Relaxed surfaces of YSrMgTaO6 (P21)

Miller indices refer to the conventional cell with roughly a = 5.5 Å, b = 5.7 Å, c = 7.9 Å, beta = 90.0°. A slab's termination, or an adsorbate's site, needn't be the most stable one. Unless it was free, the lattice is the bulk crystal's, which may come from another functional.

A (100) slab (4 Mg, 24 O, 4 Sr, 4 Ta and 4 Y atoms), relaxed in r2SCAN:
40
Lattice="5.6474 0 0 0 7.9136 0 0 0 25.7753" pbc="T T F"
O 3.727 1.81 7.864
O 3.871 6.158 7.923
O 0.555 7.773 8.005
Sr 2.82 3.911 8.479
Y 2.715 0.102 8.614
Mg 5.469 1.709 8.734
O 0.231 4.229 8.708
Ta 5.549 6.123 8.82
O 1.604 1.591 9.966
O 1.607 6.391 9.954
O 4.513 1.411 10.5
O 4.664 6.414 10.459
O 3.054 3.878 10.965
Sr 5.631 3.95 11.392
Y 0.437 0.02 11.55
Ta 2.915 2.02 11.53
Mg 2.902 5.939 11.509
O 2.658 0.043 12.078
O 1.264 2.266 12.589
O 1.18 5.663 12.675
O 4.004 2.267 13.1
O 4.087 5.665 13.187
O 5.482 7.888 13.697
Ta 0.092 5.911 14.245
Y 3.261 7.911 14.226
Mg 0.079 1.991 14.266
Sr 2.807 3.981 14.383
O 0.231 4.053 14.81
O 1.841 1.516 15.316
O 1.69 6.52 15.275
O 4.431 1.54 15.821
O 4.428 6.34 15.809
Ta 2.726 1.808 16.956
Mg 2.645 6.222 17.041
O 3.054 3.702 17.067
Y 5.538 7.828 17.161
Sr 5.644 4.019 17.296
O 3.379 0.157 17.77
O 1.047 1.773 17.853
O 0.903 6.121 17.912

A (100) slab (4 Mg, 24 O, 4 Sr, 4 Ta and 4 Y atoms), relaxed in r2SCAN:
40
Lattice="5.6474 0 0 0 7.9136 0 0 0 26.7745" pbc="T T F"
O 1.66 1.665 7.95
O 4.619 1.605 8.345
Sr 0.245 3.675 8.75
O 3.033 3.995 9.021
Ta 3.01 2.024 9.204
Y 0.468 0.362 9.429
Mg 2.726 5.898 9.625
O 2.695 7.884 9.765
O 0.77 5.86 9.998
O 1.22 2.231 10.426
O 3.9 2.042 11.015
O 3.85 5.822 11.153
O 5.519 0.028 11.552
Ta 5.644 5.957 11.893
Sr 2.679 3.817 12.013
Y 3.232 0.087 12.092
Mg 0.046 2.018 12.068
O 0.14 4.076 12.317
O 1.652 6.386 12.951
O 1.781 1.52 13.213
O 4.604 6.419 13.562
O 4.476 1.553 13.823
O 2.964 3.863 14.457
Mg 2.87 5.921 14.706
Y 0.409 7.852 14.683
Sr 5.503 4.122 14.762
Ta 2.82 1.982 14.881
O 2.695 7.911 15.223
O 1.026 2.117 15.621
O 1.076 5.897 15.76
O 4.044 5.708 16.348
O 3.594 2.079 16.777
O 5.518 0.055 17.01
Mg 5.55 2.042 17.149
Y 3.291 7.578 17.346
Ta 0.186 5.915 17.57
O 0.21 3.944 17.754
Sr 3.069 4.264 18.025
O 1.795 6.334 18.43
O 4.483 6.274 18.824

A (001) slab (4 Mg, 24 O, 4 Sr, 4 Ta and 4 Y atoms), relaxed in r2SCAN with the first 18 atoms held:
40
Lattice="5.469 0 0 0 5.6474 0 0 0 29.5403" pbc="T T F"
Y 4.059 0.408 11.719
O 0.79 5.474 11.714
O 4.704 2.65 11.757
Y 1.435 3.231 11.752
O 2.531 1.766 13.209
O 3.051 4.496 13.199
Mg 1.365 0.072 13.674
Ta 4.162 2.877 13.695
O 5.137 1.19 13.927
O 0.297 3.949 13.898
O 3.775 2.969 15.614
Sr 1.336 2.659 15.697
Sr 4.17 5.483 15.688
O 1.731 0.145 15.771
O 5.209 1.125 17.486
O 0.369 4.014 17.458
Ta 1.344 0.053 17.69
Mg 4.141 2.896 17.71
O 3.835 3.018 7.711
O 1.636 0.147 7.849
Sr 1.473 2.704 7.854
Sr 4.082 5.4 7.861
O 5.136 1.052 9.611
O 0.424 3.962 9.585
Mg 4.159 2.869 9.737
Ta 1.314 0.054 9.781
O 2.402 1.694 10.233
O 2.991 4.626 10.224
O 2.487 1.653 18.193
O 2.972 4.561 18.208
O 0.787 5.486 19.63
Y 4.026 0.357 19.707
O 4.786 2.675 19.668
Y 1.57 3.236 19.71
O 2.615 1.718 21.063
O 3.034 4.419 21.094
Mg 1.312 0.14 21.543
Ta 4.332 2.888 21.479
O 5.106 1.219 21.893
O 0.319 3.977 21.852

A (101) slab (6 Mg, 36 O, 6 Sr, 6 Ta and 6 Y atoms), relaxed in r2SCAN:
60
Lattice="5.6474 0 0 0 9.6125 0 0 0 28.8549" pbc="T T F"
O 2.941 6.686 7.142
O 3.782 0.313 7.22
Ta 2.999 8.396 7.876
Sr 0.028 1.541 8.457
O 1.395 8.747 8.805
Y 3.167 5.285 8.902
O 1.706 3.742 9.018
O 4.515 3.58 9.266
O 4.104 7.957 9.287
Mg 2.964 2.607 10.104
Mg 0.194 7.48 10.057
O 1.75 6.195 10.525
O 1.294 1.569 10.64
Y 0.395 4.165 10.805
O 4.209 1.26 10.872
O 4.507 5.897 10.952
Sr 2.753 8.994 11.129
O 0.257 8.742 11.56
O 2.666 3.775 11.667
Ta 0.095 1.017 12.027
Ta 2.902 5.691 12.196
O 5.477 2.884 12.709
O 3.008 7.485 12.988
O 1.248 5.387 13.175
O 1.71 0.846 13.353
Sr 5.481 7.326 13.433
Y 3.259 2.606 13.509
O 3.997 4.996 13.64
O 4.555 0.535 13.67
Mg 0.11 4.208 14.348
Mg 2.934 9.107 14.507
O 1.731 3.168 15.185
O 1.173 8.319 15.215
Y 0.435 1.097 15.346
Sr 2.657 5.989 15.421
O 4.533 2.857 15.501
O 4.072 7.928 15.68
O 0.184 5.83 15.866
O 2.654 0.818 16.146
Ta 0.078 7.624 16.659
Ta 2.919 2.685 16.828
O 5.49 9.54 17.188
O 3.081 4.573 17.295
Sr 5.577 4.321 17.726
O 1.683 7.418 17.903
O 1.385 2.443 17.983
Y 3.219 9.15 18.05
O 4.118 2.133 18.215
O 4.574 7.12 18.329
Mg 0.141 1.095 18.751
Mg 3.018 5.835 18.798
O 1.691 0.123 19.589
O 1.28 5.358 19.568
O 4.53 9.573 19.837
Y 0.343 8.03 19.953
O 4.218 4.568 20.05
Sr 2.852 2.162 20.398
Ta 0.176 4.92 20.978
O 0.959 3.389 21.635
O 0.118 6.629 21.713

A (10-1) slab (6 Mg, 36 O, 6 Sr, 6 Ta and 6 Y atoms), relaxed in r2SCAN with the first 22 atoms held:
60
Lattice="5.6474 0 0 0 9.6266 0 0 0 28.6545" pbc="T T F"
O 5.474 3.539 11.963
O 2.969 8.444 12.196
O 1.125 1.174 12.308
Y 3.231 3.937 12.471
O 1.766 5.759 12.542
Sr 5.483 8.731 12.479
O 4.014 1.509 12.842
O 4.496 6.047 12.975
Ta 0.053 2.254 13.511
Ta 2.877 7.088 13.606
O 1.672 3.295 14.142
O 1.19 7.833 14.276
Sr 2.659 0.611 14.639
O 4.589 3.583 14.575
Y 0.408 5.405 14.647
O 3.949 8.168 14.809
O 0.145 0.898 14.922
O 2.65 5.803 15.155
Mg 2.896 3.864 15.799
Mg 0.072 8.592 15.815
O 5.474 6.653 16.459
O 2.969 1.932 16.692
Sr 0.195 5.132 7.609
O 4.396 8.994 7.732
O 3.394 5.429 7.87
O 1.096 7.434 8.008
O 1.826 2.786 8.08
Y 3.3 1.121 8.416
O 4.565 2.957 8.564
Ta 0.111 8.646 8.974
Ta 2.973 4.081 9.082
O 1.615 0.149 9.537
O 1.218 4.818 9.736
Sr 2.798 7.108 9.952
O 4.61 0.498 10.117
Y 0.462 2.35 10.158
O 5.416 7.418 10.371
O 3.855 5.014 10.528
O 2.68 2.589 10.595
Mg 0.052 5.477 11.296
Mg 2.913 0.742 11.404
O 1.121 4.247 16.833
Sr 5.504 2.205 16.954
Y 3.281 7.017 16.951
O 1.834 8.909 16.952
O 4.009 4.613 17.354
O 4.553 9.212 17.483
Ta 2.934 0.606 18.128
Ta 0.062 5.269 18.102
O 1.699 6.314 18.546
O 1.226 1.332 18.78
Y 0.637 8.306 18.819
Sr 2.669 3.83 19.134
O 4.639 6.698 19.104
O 3.945 1.8 19.248
O 0.193 4.009 19.496
O 2.604 8.883 19.555
Mg 5.537 1.333 20.137
Mg 3.949 7.963 20.396
O 5.406 9.123 20.69

A (110) slab (6 Mg, 36 O, 6 Sr, 6 Ta and 6 Y atoms), relaxed in r2SCAN with the first 26 atoms held:
60
Lattice="7.8614 0 0 -0.0086 7.9136 0 0 0 27.3389" pbc="T T F"
Sr 5.047 3.969 11.629
Sr 1.046 3.96 11.701
O 3.558 6.458 11.744
O 6.695 2.17 11.781
O 3.573 1.481 11.868
O 6.692 5.73 11.875
Y 1.526 7.906 12.023
Y 5.388 0.024 12.102
O 7.44 7.901 13.199
O 1.347 2.201 13.34
O 1.25 5.76 13.342
O 3.572 3.888 13.596
Ta 7.225 5.964 13.748
Mg 7.225 1.949 13.781
Ta 3.237 1.97 13.812
Mg 3.265 5.985 13.806
O 2.697 0.032 14.046
O 5.173 1.474 14.141
O 7.022 4.046 14.092
O 5.292 6.451 14.146
Sr 1.242 3.973 15.557
Sr 5.103 3.965 15.629
O 2.891 2.175 15.71
O 7.615 6.463 15.672
O 7.63 1.486 15.797
O 2.888 5.735 15.803
Sr 0.454 4.351 7.563
O 7.447 1.523 7.937
O 7.253 6.453 7.854
O 2.307 5.772 7.968
Y 5.471 7.859 8.329
Y 1.054 7.778 8.473
O 3.3 0.092 8.958
O 5.184 2.058 9.364
O 5.011 5.918 9.386
O 7.393 3.942 9.677
Ta 3.141 5.87 9.726
Ta 7.051 2.054 9.879
Mg 3.239 1.903 9.959
Mg 7.013 5.934 9.962
O 6.693 0.027 10.117
O 1.165 1.535 10.148
O 2.99 4.014 10.097
O 1.234 6.444 10.272
Y 5.657 0.094 16.119
Y 1.383 0.2 16.343
O 5.386 2.073 17.278
O 5.293 5.948 17.269
O 3.524 0.011 17.378
O 7.546 3.981 17.471
Ta 3.363 5.957 17.564
Mg 7.301 5.969 17.613
Mg 3.421 2.061 17.66
O 7.154 0.06 17.871
O 1.411 1.89 17.979
Ta 7.233 2.038 18.007
O 3.352 4.099 18.142
O 1.511 6.151 18.184
Sr 1.284 3.954 19.406
O 7.224 2.493 19.76
